Relaxed surfaces of ScMn2Fe4Sn6 (Cmmm)

Miller indices refer to the conventional cell with roughly a = 5.4 Å, b = 9.4 Å, c = 9.0 Å. A slab's termination, or an adsorbate's site, needn't be the most stable one. Unless it was free, the lattice is the bulk crystal's, which may come from another functional.

A (001) slab (8 Fe, 4 Mn, 2 Sc and 12 Sn atoms, net moment 1.3 μB), relaxed in r2SCAN with the first 13 atoms held:
26
Lattice="5.3819 0 0 2.6909 4.7295 0 0 0 31.3094" pbc="T T F"
Sn 2.691 1.595 6.058
Sn 5.382 3.135 6.058
Sn 0 0 7.689
Mn 2.691 0 8.453
Fe 1.345 2.365 8.453
Fe 4.036 2.365 8.453
Sc 0 0 10.679
Sn 2.691 1.585 10.679
Sn 5.382 3.144 10.679
Mn 2.691 0 12.888
Fe 1.345 2.365 12.882
Fe 4.036 2.365 12.882
Sn 0 0 13.652
Sn 2.691 1.585 15.162
Sn 5.382 3.144 15.162
Sn 0 0 16.65
Mn 2.691 0 17.437
Fe 1.345 2.365 17.44
Fe 4.036 2.365 17.44
Sc 0 0 19.617
Sn 2.691 1.569 19.643
Sn 5.382 3.161 19.643
Fe 1.345 2.365 21.824
Fe 4.036 2.365 21.824
Mn 2.691 0 22.002
Sn 0 0 22.651

A (001) slab (8 Fe, 4 Mn, 2 Sc and 12 Sn atoms, net moment 1.3 μB), relaxed in r2SCAN with the first 13 atoms held:
26
Lattice="5.3819 0 0 2.6909 4.7295 0 0 0 31.3094" pbc="T T F"
Sn 0 0 6.155
Mn 2.691 0 6.82
Fe 1.345 2.365 6.986
Fe 4.036 2.365 6.986
Sc 0 0 9.183
Sn 2.691 1.568 9.173
Sn 5.382 3.161 9.173
Mn 2.691 0 11.382
Fe 1.345 2.365 11.377
Fe 4.036 2.365 11.377
Sn 0 0 12.146
Sn 2.691 1.586 13.652
Sn 5.382 3.144 13.652
Sn 0 0 15.121
Mn 2.691 0 15.94
Fe 1.345 2.365 15.94
Fe 4.036 2.365 15.94
Sc 0 0 18.044
Sn 2.691 1.592 18.153
Sn 5.382 3.137 18.153
Mn 2.691 0 20.374
Fe 1.345 2.365 20.375
Fe 4.036 2.365 20.375
Sn 0 0 21.07
Sn 2.691 1.595 22.763
Sn 5.382 3.135 22.763

A (001) slab with F added as an adsorbate (1 F, 24 Fe, 12 Mn, 6 Sc and 36 Sn atoms, net moment 4.1 μB), relaxed in r2SCAN with the first 39 atoms held:
79
Lattice="8.0728 4.7295 0 -8.0728 4.7295 0 0 0 31.3094" pbc="T T F"
Sn -2.691 1.595 6.058
Sn 2.691 1.595 6.058
Sn 0 3.135 6.058
Sn 0 6.324 6.058
Sn -2.691 7.865 6.058
Sn 2.691 7.865 6.058
Sn 0 0 7.689
Sn -2.691 4.73 7.689
Sn 2.691 4.73 7.689
Fe -4.036 2.365 8.453
Fe -1.345 2.365 8.453
Fe 1.345 2.365 8.453
Fe 4.036 2.365 8.453
Mn -5.382 4.73 8.453
Mn 0 4.73 8.453
Mn 5.382 4.73 8.453
Fe -1.345 7.094 8.453
Fe 1.345 7.094 8.453
Sc 0 0 10.679
Sn -2.691 1.585 10.679
Sn 2.691 1.585 10.679
Sn 0 3.144 10.679
Sc -2.691 4.73 10.679
Sc 2.691 4.73 10.679
Sn 0 6.315 10.679
Sn -2.691 7.874 10.679
Sn 2.691 7.874 10.679
Fe -4.036 2.365 12.882
Fe -1.345 2.365 12.882
Fe 1.345 2.365 12.882
Fe 4.036 2.365 12.882
Mn -5.382 4.73 12.888
Mn 0 4.73 12.888
Mn 5.382 4.73 12.888
Fe -1.345 7.094 12.882
Fe 1.345 7.094 12.882
Sn 0 0 13.652
Sn -2.691 4.73 13.652
Sn 2.691 4.73 13.652
Sn -2.691 1.58 15.163
Sn 2.691 1.582 15.158
Sn -0.002 3.14 15.16
Sn 0 6.312 15.158
Sn -2.691 7.871 15.161
Sn 2.693 7.869 15.16
Sn -2.691 4.72 16.664
Sn 2.691 4.721 16.66
Sn -0.001 9.45 16.66
Fe -1.35 2.354 17.441
Fe 1.341 2.359 17.432
Mn -5.382 4.72 17.424
Mn 0 4.72 17.424
Mn 5.382 4.727 17.435
Fe -4.036 7.083 17.431
Fe -1.346 7.083 17.431
Fe 1.35 7.089 17.432
Fe 4.041 7.084 17.441
Sn -5.369 3.153 19.632
Sn -0.013 3.153 19.632
Sn 5.382 3.165 19.628
Sc -2.691 4.725 19.643
Sc 2.693 4.721 19.629
Sn -5.391 6.286 19.627
Sn 0.009 6.286 19.627
Sc -0.002 9.45 19.629
Sn 5.382 6.295 19.669
Fe 1.318 2.304 21.794
Fe 4.009 2.385 21.771
Fe 1.373 7.034 21.794
Fe -1.318 7.115 21.771
Fe -1.25 2.372 21.897
Fe 3.941 7.101 21.897
Mn -5.328 4.706 21.955
Mn -0.054 4.706 21.955
Mn 5.382 4.673 22.041
Sn 2.581 4.6 22.647
Sn 0.11 9.33 22.647
Sn -2.691 4.933 22.665
F -2.691 1.685 23.246

A (001) slab (24 Fe, 12 Mn, 6 Sc and 36 Sn atoms, net moment 3.8 μB), relaxed in r2SCAN with the first 39 atoms held:
78
Lattice="8.0728 4.7295 0 -8.0728 4.7295 0 0 0 31.3094" pbc="T T F"
Sn -2.691 1.595 6.058
Sn 2.691 1.595 6.058
Sn 0 3.135 6.058
Sn 0 6.324 6.058
Sn -2.691 7.865 6.058
Sn 2.691 7.865 6.058
Sn 0 0 7.689
Sn -2.691 4.73 7.689
Sn 2.691 4.73 7.689
Fe -4.036 2.365 8.453
Fe -1.345 2.365 8.453
Fe 1.345 2.365 8.453
Fe 4.036 2.365 8.453
Mn -5.382 4.73 8.453
Mn 0 4.73 8.453
Mn 5.382 4.73 8.453
Fe -1.345 7.094 8.453
Fe 1.345 7.094 8.453
Sc 0 0 10.679
Sn -2.691 1.585 10.679
Sn 2.691 1.585 10.679
Sn 0 3.144 10.679
Sc -2.691 4.73 10.679
Sc 2.691 4.73 10.679
Sn 0 6.315 10.679
Sn -2.691 7.874 10.679
Sn 2.691 7.874 10.679
Fe -4.036 2.365 12.882
Fe -1.345 2.365 12.882
Fe 1.345 2.365 12.882
Fe 4.036 2.365 12.882
Mn -5.382 4.73 12.888
Mn 0 4.73 12.888
Mn 5.382 4.73 12.888
Fe -1.345 7.094 12.882
Fe 1.345 7.094 12.882
Sn 0 0 13.652
Sn -2.691 4.73 13.652
Sn 2.691 4.73 13.652
Sn -2.691 1.585 15.161
Sn 2.691 1.585 15.161
Sn 0 3.145 15.16
Sn 0 6.315 15.161
Sn -2.691 7.874 15.161
Sn 2.691 7.874 15.16
Sn 0 0 16.661
Sn -2.691 4.73 16.664
Sn 2.691 4.729 16.661
Fe -4.037 2.364 17.433
Fe -1.345 2.364 17.433
Fe 1.345 2.365 17.433
Fe 4.036 2.365 17.433
Mn -5.382 4.73 17.43
Mn 0 4.73 17.43
Mn 5.382 4.729 17.431
Fe -1.345 7.095 17.433
Fe 1.346 7.095 17.433
Sc 0 0.001 19.629
Sn -5.381 3.163 19.637
Sn 0 3.163 19.637
Sn 5.382 3.163 19.638
Sc -2.691 4.729 19.634
Sc 2.691 4.731 19.629
Sn -5.382 6.297 19.637
Sn 0.001 6.297 19.637
Sn 5.382 6.298 19.638
Fe -4.035 2.368 21.821
Fe -1.347 2.368 21.821
Fe 1.345 2.36 21.82
Fe 4.035 2.366 21.819
Fe -1.345 7.096 21.819
Fe 1.346 7.089 21.82
Mn -5.381 4.726 21.995
Mn -0.001 4.726 21.995
Mn 5.382 4.736 21.996
Sn -2.691 4.736 22.658
Sn 2.691 4.726 22.653
Sn 0 9.456 22.653
